Relaxed surfaces of Rh8Zn5B4 (Cmmm)

Miller indices refer to the conventional cell with roughly a = 8.5 Å, b = 17.2 Å, c = 2.9 Å. A slab's termination, or an adsorbate's site, needn't be the most stable one. Unless it was free, the lattice is the bulk crystal's, which may come from another functional.

A (120) slab (12 B, 24 Rh and 15 Zn atoms), relaxed in r2SCAN with the first 22 atoms held:
51
Lattice="2.838 0 0 0 23.8936 0 0 0 22.7271" pbc="T T F"
Zn 1.419 15.527 9.584
B 1.419 5.189 10.216
Zn 1.419 8.905 10.228
Rh 0 11.052 10.157
B 1.419 12.622 10.241
Rh 0 6.759 10.3
Zn 1.419 2.283 10.873
B 1.419 17.874 10.958
Rh 0 0.012 11.069
Zn 1.419 21.722 11.104
Rh 0 4.416 11.722
Rh 0 16.363 11.722
Rh 0 19.386 11.685
Rh 0 13.34 11.758
Zn 1.419 11.004 12.34
Rh 0 8.82 12.374
B 1.419 14.852 12.485
Zn 1.419 6.549 12.57
Rh 0 2.073 13.143
B 1.419 3.643 13.228
B 1.419 20.104 13.202
Zn 1.419 23.821 13.215
Zn 1.419 17.854 6.947
Rh 0 19.996 7.31
Rh 0 15.736 7.416
B 1.419 14.329 7.538
B 1.419 21.382 7.567
Zn 1.419 11.001 7.916
Zn 1.419 6.703 8.034
Rh 0 8.865 8.161
B 1.419 3.028 8.35
Rh 0 13.198 8.56
Rh 0 4.476 8.693
Rh 0 1.603 8.781
Rh 0 22.366 8.791
Rh 0 17.782 9.349
Zn 1.419 19.924 9.447
B 1.419 23.888 9.48
Rh 0 21.705 13.228
B 1.419 9.024 14.024
Rh 0 14.932 14.031
Zn 1.419 17.207 14.009
Zn 1.419 12.739 14.32
Rh 0 10.475 14.513
Rh 0 19.329 14.557
Rh 0 4.387 14.728
Rh 0 7.287 14.655
B 1.419 5.865 15.037
Rh 0 23.781 15.287
Zn 1.419 2.087 15.378
Zn 1.419 21.549 15.425

A (120) slab (12 B, 24 Rh and 15 Zn atoms), relaxed in r2SCAN with the first 26 atoms held:
51
Lattice="2.838 0 0 0 23.8936 0 0 0 22.7271" pbc="T T F"
Zn 1.419 17.854 5.697
Rh 0 19.996 6.06
Rh 0 15.736 6.166
B 1.419 14.329 6.288
B 1.419 21.382 6.317
Zn 1.419 11.001 6.666
Zn 1.419 6.703 6.784
Rh 0 8.865 6.911
B 1.419 3.028 7.1
Rh 0 13.198 7.31
Rh 0 4.476 7.443
Rh 0 1.603 7.531
Rh 0 22.366 7.541
Rh 0 17.782 8.099
Zn 1.419 19.924 8.197
B 1.419 23.888 8.23
Zn 1.419 15.527 8.334
Rh 0 11.052 8.907
B 1.419 5.189 8.966
Zn 1.419 8.905 8.978
B 1.419 12.622 8.991
Rh 0 6.759 9.05
Zn 1.419 2.283 9.623
B 1.419 17.874 9.708
Rh 0 0.012 9.819
Zn 1.419 21.722 9.854
Rh 0 13.438 10.386
Rh 0 16.365 10.434
Rh 0 19.361 10.405
Rh 0 4.401 10.457
Rh 0 8.873 11.103
Zn 1.419 11.175 11.147
Zn 1.419 6.61 11.245
B 1.419 14.883 11.28
Rh 0 2.069 11.923
B 1.419 3.638 11.957
B 1.419 19.969 12.035
Rh 0 21.628 11.987
Zn 1.419 23.789 12
B 1.419 9.056 12.746
Rh 0 14.905 12.786
Zn 1.419 17.149 12.772
Rh 0 7.301 13.349
Rh 0 10.502 13.262
Zn 1.419 12.758 13.274
Rh 0 19.253 13.358
Rh 0 4.402 13.452
B 1.419 5.881 13.727
Zn 1.419 2.092 14.142
Rh 0 23.774 14.059
Zn 1.419 21.546 14.175

A (120) slab (12 B, 24 Rh and 15 Zn atoms), relaxed in r2SCAN with the first 25 atoms held:
51
Lattice="2.838 0 0 0 23.8936 0 0 0 22.7271" pbc="T T F"
Zn 1.419 2.087 6.099
Zn 1.419 21.549 6.052
Rh 0 23.781 6.19
B 1.419 5.865 6.441
Rh 0 4.387 6.749
Rh 0 7.287 6.822
Rh 0 19.329 6.92
Rh 0 10.475 6.964
Zn 1.419 12.739 7.157
Rh 0 14.932 7.446
B 1.419 9.024 7.453
Zn 1.419 17.207 7.469
B 1.419 3.643 8.249
Rh 0 21.705 8.25
Rh 0 2.073 8.334
B 1.419 20.104 8.275
Zn 1.419 23.821 8.262
Zn 1.419 6.549 8.907
B 1.419 14.852 8.992
Rh 0 8.82 9.103
Zn 1.419 11.004 9.138
Rh 0 13.34 9.719
Rh 0 4.416 9.755
Rh 0 16.363 9.755
Rh 0 19.386 9.792
Rh 0 0.051 10.44
Zn 1.419 21.767 10.393
Zn 1.419 2.306 10.563
B 1.419 17.863 10.561
B 1.419 5.196 11.236
Rh 0 6.748 11.191
B 1.419 12.606 11.22
Zn 1.419 8.881 11.26
Rh 0 11.023 11.274
Zn 1.419 15.408 11.732
B 1.419 0.013 12.027
Zn 1.419 19.92 12.014
Rh 0 17.77 12.127
Rh 0 1.628 12.696
Rh 0 22.372 12.698
Rh 0 4.482 12.777
Rh 0 13.148 12.897
B 1.419 3.045 13.141
Rh 0 8.835 13.323
Zn 1.419 6.68 13.463
Zn 1.419 10.966 13.531
B 1.419 14.318 13.871
Rh 0 15.717 13.945
B 1.419 21.364 13.903
Rh 0 19.979 14.155
Zn 1.419 17.826 14.506

A (120) slab with H added as an adsorbate (36 B, 1 H, 72 Rh and 45 Zn atoms), relaxed in r2SCAN with the first 78 atoms held:
154
Lattice="8.5139 0 0 0 23.8936 0 0 0 22.7271" pbc="T T F"
Zn 1.419 17.854 5.697
Zn 4.257 17.854 5.697
Zn 7.095 17.854 5.697
Rh 0 19.996 6.06
Rh 2.838 19.996 6.06
Rh 5.676 19.996 6.06
Rh 0 15.736 6.166
Rh 2.838 15.736 6.166
Rh 5.676 15.736 6.166
B 1.419 14.329 6.288
B 4.257 14.329 6.288
B 7.095 14.329 6.288
B 1.419 21.382 6.317
B 4.257 21.382 6.317
B 7.095 21.382 6.317
Zn 1.419 11.001 6.666
Zn 4.257 11.001 6.666
Zn 7.095 11.001 6.666
Zn 1.419 6.703 6.784
Zn 4.257 6.703 6.784
Zn 7.095 6.703 6.784
Rh 0 8.865 6.911
Rh 2.838 8.865 6.911
Rh 5.676 8.865 6.911
B 1.419 3.028 7.1
B 4.257 3.028 7.1
B 7.095 3.028 7.1
Rh 0 13.198 7.31
Rh 2.838 13.198 7.31
Rh 5.676 13.198 7.31
Rh 0 4.476 7.443
Rh 2.838 4.476 7.443
Rh 5.676 4.476 7.443
Rh 0 1.603 7.531
Rh 2.838 1.603 7.531
Rh 5.676 1.603 7.531
Rh 0 22.366 7.541
Rh 2.838 22.366 7.541
Rh 5.676 22.366 7.541
Rh 0 17.782 8.099
Rh 2.838 17.782 8.099
Rh 5.676 17.782 8.099
Zn 1.419 19.924 8.197
Zn 4.257 19.924 8.197
Zn 7.095 19.924 8.197
B 1.419 23.888 8.23
B 4.257 23.888 8.23
B 7.095 23.888 8.23
Zn 1.419 15.527 8.334
Zn 4.257 15.527 8.334
Zn 7.095 15.527 8.334
Rh 0 11.052 8.907
Rh 2.838 11.052 8.907
Rh 5.676 11.052 8.907
B 1.419 5.189 8.966
B 4.257 5.189 8.966
B 7.095 5.189 8.966
Zn 1.419 8.905 8.978
Zn 4.257 8.905 8.978
Zn 7.095 8.905 8.978
B 1.419 12.622 8.991
B 4.257 12.622 8.991
B 7.095 12.622 8.991
Rh 0 6.759 9.05
Rh 2.838 6.759 9.05
Rh 5.676 6.759 9.05
Zn 1.419 2.283 9.623
Zn 4.257 2.283 9.623
Zn 7.095 2.283 9.623
B 1.419 17.874 9.708
B 4.257 17.874 9.708
B 7.095 17.874 9.708
Rh 0 0.012 9.819
Rh 2.838 0.012 9.819
Rh 5.676 0.012 9.819
Zn 1.419 21.722 9.854
Zn 4.257 21.722 9.854
Zn 7.095 21.722 9.854
Rh 0 13.443 10.386
Rh 2.838 13.443 10.386
Rh 5.676 13.442 10.386
Rh 0 16.37 10.436
Rh 2.838 16.37 10.436
Rh 5.676 16.369 10.435
Rh 0 19.357 10.401
Rh 2.838 19.357 10.401
Rh 5.676 19.359 10.399
Rh 0 4.402 10.455
Rh 2.838 4.402 10.455
Rh 5.676 4.4 10.454
Rh 0 8.867 11.107
Rh 2.838 8.867 11.107
Rh 5.676 8.87 11.105
Zn 1.419 11.167 11.136
Zn 4.257 11.168 11.136
Zn 7.095 11.168 11.136
Zn 1.419 6.605 11.245
Zn 4.258 6.607 11.244
Zn 7.094 6.607 11.244
B 1.419 14.886 11.286
B 4.257 14.886 11.287
B 7.095 14.886 11.287
Rh 2.841 2.072 11.922
Rh 5.676 2.074 11.924
Rh 8.511 2.072 11.922
B 1.419 3.634 11.957
B 4.257 3.636 11.952
B 7.095 3.636 11.952
B 1.419 19.979 12.04
B 4.258 19.973 12.034
B 7.094 19.973 12.034
Rh 2.84 21.628 11.977
Rh 5.676 21.624 11.974
Rh 8.512 21.628 11.977
Zn 1.419 23.788 12.043
Zn 4.246 23.79 11.99
Zn 7.106 23.79 11.99
B 1.419 9.061 12.752
B 4.257 9.061 12.753
B 7.095 9.061 12.753
Rh 0.001 14.914 12.786
Rh 2.837 14.914 12.786
Rh 5.676 14.914 12.786
Zn 1.419 17.16 12.77
Zn 4.253 17.156 12.77
Zn 7.099 17.156 12.77
Zn 1.419 12.766 13.24
Zn 4.257 12.767 13.24
Zn 7.095 12.767 13.24
Rh 0 10.512 13.256
Rh 2.838 10.512 13.256
Rh 5.676 10.513 13.256
Rh 0 7.299 13.352
Rh 2.838 7.299 13.352
Rh 5.676 7.303 13.351
Rh 0 19.264 13.359
Rh 2.838 19.264 13.359
Rh 5.676 19.251 13.352
Rh 0.002 4.399 13.456
Rh 2.836 4.399 13.456
Rh 5.676 4.405 13.45
B 1.419 5.878 13.734
B 4.257 5.88 13.723
B 7.095 5.88 13.723
Rh 5.676 23.764 14.029
Zn 1.419 2.086 14.136
Zn 4.271 2.093 14.147
Zn 7.081 2.093 14.147
Rh 2.872 23.769 14.12
Rh 8.48 23.769 14.12
Zn 4.268 21.535 14.171
Zn 7.084 21.535 14.171
Zn 1.419 21.572 14.17
H 1.419 0.164 15.058

A (120) slab with H added as an adsorbate (36 B, 1 H, 72 Rh and 45 Zn atoms), relaxed in r2SCAN with the first 75 atoms held:
154
Lattice="8.5139 0 0 0 23.8936 0 0 0 22.7271" pbc="T T F"
Zn 1.419 2.087 6.099
Zn 4.257 2.087 6.099
Zn 7.095 2.087 6.099
Zn 1.419 21.549 6.052
Zn 4.257 21.549 6.052
Zn 7.095 21.549 6.052
Rh 0 23.781 6.19
Rh 2.838 23.781 6.19
Rh 5.676 23.781 6.19
B 1.419 5.865 6.441
B 4.257 5.865 6.441
B 7.095 5.865 6.441
Rh 0 4.387 6.749
Rh 2.838 4.387 6.749
Rh 5.676 4.387 6.749
Rh 0 7.287 6.822
Rh 2.838 7.287 6.822
Rh 5.676 7.287 6.822
Rh 0 19.329 6.92
Rh 2.838 19.329 6.92
Rh 5.676 19.329 6.92
Rh 0 10.475 6.964
Rh 2.838 10.475 6.964
Rh 5.676 10.475 6.964
Zn 1.419 12.739 7.157
Zn 4.257 12.739 7.157
Zn 7.095 12.739 7.157
Rh 0 14.932 7.446
Rh 2.838 14.932 7.446
Rh 5.676 14.932 7.446
B 1.419 9.024 7.453
B 4.257 9.024 7.453
B 7.095 9.024 7.453
Zn 1.419 17.207 7.469
Zn 4.257 17.207 7.469
Zn 7.095 17.207 7.469
B 1.419 3.643 8.249
B 4.257 3.643 8.249
B 7.095 3.643 8.249
Rh 0 21.705 8.25
Rh 2.838 21.705 8.25
Rh 5.676 21.705 8.25
Rh 0 2.073 8.334
Rh 2.838 2.073 8.334
Rh 5.676 2.073 8.334
B 1.419 20.104 8.275
B 4.257 20.104 8.275
B 7.095 20.104 8.275
Zn 1.419 23.821 8.262
Zn 4.257 23.821 8.262
Zn 7.095 23.821 8.262
Zn 1.419 6.549 8.907
Zn 4.257 6.549 8.907
Zn 7.095 6.549 8.907
B 1.419 14.852 8.992
B 4.257 14.852 8.992
B 7.095 14.852 8.992
Rh 0 8.82 9.103
Rh 2.838 8.82 9.103
Rh 5.676 8.82 9.103
Zn 1.419 11.004 9.138
Zn 4.257 11.004 9.138
Zn 7.095 11.004 9.138
Rh 0 13.34 9.719
Rh 2.838 13.34 9.719
Rh 5.676 13.34 9.719
Rh 0 4.416 9.755
Rh 2.838 4.416 9.755
Rh 5.676 4.416 9.755
Rh 0 16.363 9.755
Rh 2.838 16.363 9.755
Rh 5.676 16.363 9.755
Rh 0 19.386 9.792
Rh 2.838 19.386 9.792
Rh 5.676 19.386 9.792
Rh 0 0.048 10.444
Rh 2.838 0.048 10.444
Rh 5.676 0.046 10.443
Zn 1.419 21.767 10.39
Zn 4.257 21.767 10.39
Zn 7.095 21.767 10.39
Zn 1.419 2.302 10.559
Zn 4.257 2.301 10.559
Zn 7.095 2.301 10.559
B 1.419 17.862 10.554
B 4.257 17.862 10.553
B 7.095 17.862 10.553
B 1.419 5.197 11.234
B 4.257 5.197 11.228
B 7.095 5.197 11.228
Rh 2.839 6.748 11.192
Rh 5.676 6.748 11.19
Rh 8.513 6.748 11.192
B 1.419 12.592 11.219
B 4.256 12.592 11.213
B 7.096 12.592 11.213
Zn 1.419 8.878 11.308
Zn 4.242 8.88 11.256
Zn 7.11 8.88 11.256
Rh 2.839 11.019 11.265
Rh 5.676 11.019 11.261
Rh 8.513 11.019 11.265
Zn 1.419 15.367 11.708
Zn 4.257 15.372 11.71
Zn 7.095 15.372 11.71
B 1.419 0.012 12.023
B 4.257 0.012 12.023
B 7.095 0.012 12.023
Zn 1.419 19.918 12.011
Zn 4.257 19.918 12.011
Zn 7.095 19.918 12.011
Rh 0 17.766 12.125
Rh 2.838 17.766 12.125
Rh 5.676 17.766 12.125
Rh 0 1.625 12.698
Rh 2.837 1.625 12.698
Rh 5.676 1.622 12.696
Rh 0 22.37 12.706
Rh 2.838 22.37 12.706
Rh 5.676 22.37 12.707
Rh 0.001 4.48 12.772
Rh 2.837 4.48 12.772
Rh 5.676 4.475 12.765
Rh 0.002 13.129 12.905
Rh 2.836 13.129 12.905
Rh 5.676 13.139 12.89
B 1.419 3.043 13.138
B 4.257 3.04 13.13
B 7.095 3.04 13.13
Rh 5.676 8.825 13.294
Rh 2.864 8.821 13.395
Rh 8.487 8.821 13.395
Zn 1.419 6.677 13.468
Zn 4.271 6.661 13.471
Zn 7.081 6.661 13.471
Zn 1.419 10.95 13.523
Zn 4.272 10.96 13.533
Zn 7.079 10.96 13.533
B 1.419 14.302 13.866
B 4.257 14.307 13.859
B 7.094 14.307 13.859
Rh 0.001 15.705 13.925
Rh 2.837 15.705 13.925
Rh 5.676 15.707 13.927
B 1.419 21.361 13.901
B 4.257 21.36 13.9
B 7.095 21.36 13.9
Rh 0 19.972 14.154
Rh 2.838 19.972 14.154
Rh 5.676 19.972 14.154
H 1.419 8.954 14.382
Zn 1.419 17.813 14.488
Zn 4.256 17.814 14.489
Zn 7.095 17.814 14.489

A (120) slab with H added as an adsorbate (36 B, 1 H, 72 Rh and 45 Zn atoms), relaxed in r2SCAN with the first 75 atoms held:
154
Lattice="8.5139 0 0 0 23.8936 0 0 0 22.7271" pbc="T T F"
Zn 1.419 2.087 6.099
Zn 4.257 2.087 6.099
Zn 7.095 2.087 6.099
Zn 1.419 21.549 6.052
Zn 4.257 21.549 6.052
Zn 7.095 21.549 6.052
Rh 0 23.781 6.19
Rh 2.838 23.781 6.19
Rh 5.676 23.781 6.19
B 1.419 5.865 6.441
B 4.257 5.865 6.441
B 7.095 5.865 6.441
Rh 0 4.387 6.749
Rh 2.838 4.387 6.749
Rh 5.676 4.387 6.749
Rh 0 7.287 6.822
Rh 2.838 7.287 6.822
Rh 5.676 7.287 6.822
Rh 0 19.329 6.92
Rh 2.838 19.329 6.92
Rh 5.676 19.329 6.92
Rh 0 10.475 6.964
Rh 2.838 10.475 6.964
Rh 5.676 10.475 6.964
Zn 1.419 12.739 7.157
Zn 4.257 12.739 7.157
Zn 7.095 12.739 7.157
Rh 0 14.932 7.446
Rh 2.838 14.932 7.446
Rh 5.676 14.932 7.446
B 1.419 9.024 7.453
B 4.257 9.024 7.453
B 7.095 9.024 7.453
Zn 1.419 17.207 7.469
Zn 4.257 17.207 7.469
Zn 7.095 17.207 7.469
B 1.419 3.643 8.249
B 4.257 3.643 8.249
B 7.095 3.643 8.249
Rh 0 21.705 8.25
Rh 2.838 21.705 8.25
Rh 5.676 21.705 8.25
Rh 0 2.073 8.334
Rh 2.838 2.073 8.334
Rh 5.676 2.073 8.334
B 1.419 20.104 8.275
B 4.257 20.104 8.275
B 7.095 20.104 8.275
Zn 1.419 23.821 8.262
Zn 4.257 23.821 8.262
Zn 7.095 23.821 8.262
Zn 1.419 6.549 8.907
Zn 4.257 6.549 8.907
Zn 7.095 6.549 8.907
B 1.419 14.852 8.992
B 4.257 14.852 8.992
B 7.095 14.852 8.992
Rh 0 8.82 9.103
Rh 2.838 8.82 9.103
Rh 5.676 8.82 9.103
Zn 1.419 11.004 9.138
Zn 4.257 11.004 9.138
Zn 7.095 11.004 9.138
Rh 0 13.34 9.719
Rh 2.838 13.34 9.719
Rh 5.676 13.34 9.719
Rh 0 4.416 9.755
Rh 2.838 4.416 9.755
Rh 5.676 4.416 9.755
Rh 0 16.363 9.755
Rh 2.838 16.363 9.755
Rh 5.676 16.363 9.755
Rh 0 19.386 9.792
Rh 2.838 19.386 9.792
Rh 5.676 19.386 9.792
Rh 0 0.047 10.444
Rh 2.838 0.045 10.443
Rh 5.676 0.047 10.444
Zn 1.418 21.767 10.389
Zn 4.257 21.767 10.389
Zn 7.095 21.767 10.389
Zn 1.419 2.301 10.559
Zn 4.257 2.301 10.559
Zn 7.095 2.302 10.56
B 1.419 17.864 10.553
B 4.257 17.864 10.553
B 7.095 17.864 10.554
B 1.419 5.198 11.227
B 4.257 5.198 11.227
B 7.095 5.197 11.232
Rh 0.002 6.748 11.192
Rh 2.838 6.748 11.189
Rh 5.674 6.748 11.192
B 1.418 12.595 11.214
B 4.258 12.595 11.214
B 7.095 12.595 11.22
Zn 1.404 8.879 11.258
Zn 4.272 8.879 11.258
Zn 7.095 8.88 11.307
Rh 0.001 11.019 11.267
Rh 2.838 11.021 11.263
Rh 5.675 11.019 11.267
Zn 1.419 15.389 11.717
Zn 4.257 15.389 11.717
Zn 7.095 15.387 11.717
B 1.419 0.011 12.023
B 4.257 0.011 12.023
B 7.095 0.012 12.023
Zn 1.419 19.919 12.01
Zn 4.257 19.919 12.01
Zn 7.095 19.919 12.01
Rh 0 17.764 12.126
Rh 2.838 17.765 12.126
Rh 5.676 17.764 12.126
Rh 0 1.626 12.696
Rh 2.838 1.622 12.694
Rh 5.676 1.625 12.697
Rh -0.001 22.37 12.706
Rh 2.838 22.369 12.706
Rh 5.676 22.368 12.705
Rh 2.838 4.474 12.764
Rh 5.678 4.478 12.771
Rh 8.512 4.478 12.771
Rh 0 13.129 12.907
Rh 2.839 13.135 12.897
Rh 5.679 13.129 12.907
B 1.42 3.04 13.131
B 4.257 3.04 13.13
B 7.095 3.042 13.141
Rh 2.839 8.829 13.296
Rh 0.023 8.819 13.394
Rh 5.653 8.819 13.396
Zn 1.435 6.66 13.473
Zn 4.241 6.66 13.472
Zn 7.095 6.656 13.462
Zn 7.095 10.94 13.523
Zn 1.43 10.959 13.533
Zn 4.247 10.959 13.533
B 1.42 14.307 13.86
B 4.257 14.306 13.86
B 7.095 14.303 13.866
Rh 0 15.705 13.931
Rh 2.838 15.708 13.931
Rh 5.676 15.705 13.931
B 1.419 21.358 13.901
B 4.257 21.358 13.901
B 7.095 21.359 13.901
Rh 0 19.97 14.152
Rh 2.838 19.97 14.152
Rh 5.676 19.97 14.152
H 7.095 8.552 14.369
Zn 1.419 17.814 14.494
Zn 4.257 17.814 14.494
Zn 7.095 17.814 14.493

A (120) slab with CO added as an adsorbate (36 B, 1 C, 1 O, 72 Rh and 45 Zn atoms), relaxed in r2SCAN with the first 78 atoms held:
155
Lattice="8.5139 0 0 0 23.8936 0 0 0 22.7271" pbc="T T F"
Zn 1.419 17.854 5.697
Zn 4.257 17.854 5.697
Zn 7.095 17.854 5.697
Rh 0 19.996 6.06
Rh 2.838 19.996 6.06
Rh 5.676 19.996 6.06
Rh 0 15.736 6.166
Rh 2.838 15.736 6.166
Rh 5.676 15.736 6.166
B 1.419 14.329 6.288
B 4.257 14.329 6.288
B 7.095 14.329 6.288
B 1.419 21.382 6.317
B 4.257 21.382 6.317
B 7.095 21.382 6.317
Zn 1.419 11.001 6.666
Zn 4.257 11.001 6.666
Zn 7.095 11.001 6.666
Zn 1.419 6.703 6.784
Zn 4.257 6.703 6.784
Zn 7.095 6.703 6.784
Rh 0 8.865 6.911
Rh 2.838 8.865 6.911
Rh 5.676 8.865 6.911
B 1.419 3.028 7.1
B 4.257 3.028 7.1
B 7.095 3.028 7.1
Rh 0 13.198 7.31
Rh 2.838 13.198 7.31
Rh 5.676 13.198 7.31
Rh 0 4.476 7.443
Rh 2.838 4.476 7.443
Rh 5.676 4.476 7.443
Rh 0 1.603 7.531
Rh 2.838 1.603 7.531
Rh 5.676 1.603 7.531
Rh 0 22.366 7.541
Rh 2.838 22.366 7.541
Rh 5.676 22.366 7.541
Rh 0 17.782 8.099
Rh 2.838 17.782 8.099
Rh 5.676 17.782 8.099
Zn 1.419 19.924 8.197
Zn 4.257 19.924 8.197
Zn 7.095 19.924 8.197
B 1.419 23.888 8.23
B 4.257 23.888 8.23
B 7.095 23.888 8.23
Zn 1.419 15.527 8.334
Zn 4.257 15.527 8.334
Zn 7.095 15.527 8.334
Rh 0 11.052 8.907
Rh 2.838 11.052 8.907
Rh 5.676 11.052 8.907
B 1.419 5.189 8.966
B 4.257 5.189 8.966
B 7.095 5.189 8.966
Zn 1.419 8.905 8.978
Zn 4.257 8.905 8.978
Zn 7.095 8.905 8.978
B 1.419 12.622 8.991
B 4.257 12.622 8.991
B 7.095 12.622 8.991
Rh 0 6.759 9.05
Rh 2.838 6.759 9.05
Rh 5.676 6.759 9.05
Zn 1.419 2.283 9.623
Zn 4.257 2.283 9.623
Zn 7.095 2.283 9.623
B 1.419 17.874 9.708
B 4.257 17.874 9.708
B 7.095 17.874 9.708
Rh 0 0.012 9.819
Rh 2.838 0.012 9.819
Rh 5.676 0.012 9.819
Zn 1.419 21.722 9.854
Zn 4.257 21.722 9.854
Zn 7.095 21.722 9.854
Rh 0 13.446 10.383
Rh 2.838 13.446 10.383
Rh 5.676 13.446 10.382
Rh 0 16.37 10.437
Rh 2.838 16.37 10.437
Rh 5.676 16.369 10.437
Rh 2.839 19.356 10.399
Rh 5.676 19.356 10.399
Rh 8.513 19.356 10.399
Rh 0.001 4.404 10.454
Rh 2.84 4.404 10.454
Rh 5.677 4.4 10.453
Rh 0 8.87 11.106
Rh 2.838 8.87 11.106
Rh 5.676 8.873 11.105
Zn 1.419 11.173 11.138
Zn 4.256 11.173 11.139
Zn 7.095 11.173 11.139
Zn 1.419 6.608 11.244
Zn 4.258 6.609 11.243
Zn 7.094 6.609 11.243
B 1.419 14.887 11.287
B 4.256 14.887 11.287
B 7.095 14.887 11.288
Rh 2.842 2.068 11.912
Rh 5.675 2.069 11.919
Rh 8.509 2.068 11.912
B 1.419 3.634 11.951
B 4.261 3.634 11.952
B 7.09 3.634 11.952
B 1.419 19.972 12.033
B 4.259 19.98 12.032
B 7.092 19.979 12.032
Rh 2.84 21.633 11.975
Rh 5.676 21.629 11.967
Rh 8.511 21.633 11.975
Zn 4.236 23.789 11.998
Zn 7.116 23.789 11.998
Zn 1.418 23.791 12.068
B 1.418 9.064 12.752
B 4.257 9.065 12.751
B 7.094 9.065 12.751
Rh 0 14.91 12.788
Rh 2.837 14.91 12.788
Rh 5.676 14.908 12.787
Zn 4.258 17.149 12.773
Zn 7.094 17.149 12.773
Zn 1.419 17.152 12.781
Rh 5.675 7.305 13.35
Rh 0 10.513 13.257
Rh 2.837 10.513 13.257
Rh 5.675 10.515 13.257
Zn 1.418 12.766 13.253
Zn 4.255 12.766 13.253
Zn 7.096 12.766 13.253
Rh 5.676 19.254 13.345
Rh 0 4.402 13.444
Rh 2.835 4.402 13.444
Rh 5.674 4.403 13.45
Rh 2.837 7.3 13.351
Rh 8.512 7.3 13.351
Rh 2.839 19.259 13.351
Rh 8.512 19.259 13.351
B 1.418 5.882 13.727
B 4.258 5.883 13.722
B 7.092 5.883 13.722
Rh 5.676 23.764 14.024
Zn 1.418 2.137 14.109
Zn 4.268 2.086 14.144
Zn 7.083 2.087 14.144
Zn 1.419 21.463 14.146
Zn 4.275 21.528 14.174
Zn 7.076 21.526 14.174
Rh 0.011 23.758 14.203
Rh 2.824 23.759 14.204
C 1.417 23.762 15.623
O 1.419 23.763 16.797

A (120) slab with CO added as an adsorbate (36 B, 1 C, 1 O, 72 Rh and 45 Zn atoms), relaxed in r2SCAN with the first 78 atoms held:
155
Lattice="8.5139 0 0 0 23.8936 0 0 0 22.7271" pbc="T T F"
Zn 1.419 17.854 5.697
Zn 4.257 17.854 5.697
Zn 7.095 17.854 5.697
Rh 0 19.996 6.06
Rh 2.838 19.996 6.06
Rh 5.676 19.996 6.06
Rh 0 15.736 6.166
Rh 2.838 15.736 6.166
Rh 5.676 15.736 6.166
B 1.419 14.329 6.288
B 4.257 14.329 6.288
B 7.095 14.329 6.288
B 1.419 21.382 6.317
B 4.257 21.382 6.317
B 7.095 21.382 6.317
Zn 1.419 11.001 6.666
Zn 4.257 11.001 6.666
Zn 7.095 11.001 6.666
Zn 1.419 6.703 6.784
Zn 4.257 6.703 6.784
Zn 7.095 6.703 6.784
Rh 0 8.865 6.911
Rh 2.838 8.865 6.911
Rh 5.676 8.865 6.911
B 1.419 3.028 7.1
B 4.257 3.028 7.1
B 7.095 3.028 7.1
Rh 0 13.198 7.31
Rh 2.838 13.198 7.31
Rh 5.676 13.198 7.31
Rh 0 4.476 7.443
Rh 2.838 4.476 7.443
Rh 5.676 4.476 7.443
Rh 0 1.603 7.531
Rh 2.838 1.603 7.531
Rh 5.676 1.603 7.531
Rh 0 22.366 7.541
Rh 2.838 22.366 7.541
Rh 5.676 22.366 7.541
Rh 0 17.782 8.099
Rh 2.838 17.782 8.099
Rh 5.676 17.782 8.099
Zn 1.419 19.924 8.197
Zn 4.257 19.924 8.197
Zn 7.095 19.924 8.197
B 1.419 23.888 8.23
B 4.257 23.888 8.23
B 7.095 23.888 8.23
Zn 1.419 15.527 8.334
Zn 4.257 15.527 8.334
Zn 7.095 15.527 8.334
Rh 0 11.052 8.907
Rh 2.838 11.052 8.907
Rh 5.676 11.052 8.907
B 1.419 5.189 8.966
B 4.257 5.189 8.966
B 7.095 5.189 8.966
Zn 1.419 8.905 8.978
Zn 4.257 8.905 8.978
Zn 7.095 8.905 8.978
B 1.419 12.622 8.991
B 4.257 12.622 8.991
B 7.095 12.622 8.991
Rh 0 6.759 9.05
Rh 2.838 6.759 9.05
Rh 5.676 6.759 9.05
Zn 1.419 2.283 9.623
Zn 4.257 2.283 9.623
Zn 7.095 2.283 9.623
B 1.419 17.874 9.708
B 4.257 17.874 9.708
B 7.095 17.874 9.708
Rh 0 0.012 9.819
Rh 2.838 0.012 9.819
Rh 5.676 0.012 9.819
Zn 1.419 21.722 9.854
Zn 4.257 21.722 9.854
Zn 7.095 21.722 9.854
Rh 0 13.442 10.387
Rh 2.838 13.441 10.388
Rh 5.676 13.441 10.388
Rh 0 16.37 10.436
Rh 2.838 16.369 10.436
Rh 5.676 16.369 10.436
Rh 0 19.359 10.398
Rh 2.839 19.362 10.4
Rh 5.675 19.362 10.4
Rh 0 4.403 10.452
Rh 2.838 4.4 10.457
Rh 5.676 4.4 10.457
Rh 0 8.865 11.106
Rh 2.838 8.868 11.105
Rh 5.676 8.868 11.105
Zn 1.419 11.167 11.137
Zn 4.257 11.167 11.137
Zn 7.095 11.167 11.137
Zn 1.419 6.604 11.245
Zn 4.257 6.606 11.244
Zn 7.095 6.604 11.245
B 1.419 14.886 11.286
B 4.257 14.886 11.286
B 7.095 14.886 11.286
Rh 0 2.061 11.914
Rh 2.834 2.066 11.93
Rh 5.68 2.066 11.93
B 4.257 3.626 11.947
B 1.419 3.63 11.952
B 7.095 3.63 11.952
B 1.419 19.981 12.032
B 4.257 19.982 12.035
B 7.095 19.981 12.032
Rh 0 21.647 11.974
Rh 2.834 21.635 11.978
Rh 5.68 21.635 11.978
Zn 1.407 23.792 12.024
Zn 4.257 23.79 11.986
Zn 7.107 23.792 12.024
B 1.42 9.058 12.753
B 4.257 9.06 12.753
B 7.094 9.058 12.753
Rh 0 14.914 12.786
Rh 2.837 14.913 12.786
Rh 5.676 14.913 12.786
Zn 1.418 17.16 12.768
Zn 4.257 17.159 12.769
Zn 7.096 17.16 12.768
Zn 1.418 12.765 13.241
Zn 4.257 12.765 13.24
Zn 7.096 12.765 13.241
Rh 2.838 7.299 13.35
Rh 5.676 7.299 13.35
Rh 0 10.509 13.256
Rh 2.838 10.51 13.256
Rh 5.676 10.51 13.256
Rh 0 19.271 13.35
Rh 0 4.4 13.444
Rh 0 7.298 13.353
Rh 2.837 19.263 13.353
Rh 5.677 19.263 13.353
Rh 2.837 4.401 13.451
Rh 5.677 4.401 13.451
B 1.419 5.877 13.729
B 4.257 5.877 13.722
B 7.095 5.877 13.729
Zn 1.424 2.085 14.133
Zn 4.257 2.103 14.139
Zn 7.09 2.085 14.133
Rh 2.863 23.767 14.054
Rh 5.651 23.767 14.054
Zn 1.43 21.54 14.163
Zn 4.257 21.521 14.167
Zn 7.084 21.54 14.163
Rh 0 23.763 14.265
C 0 23.819 16.097
O 0 23.842 17.247
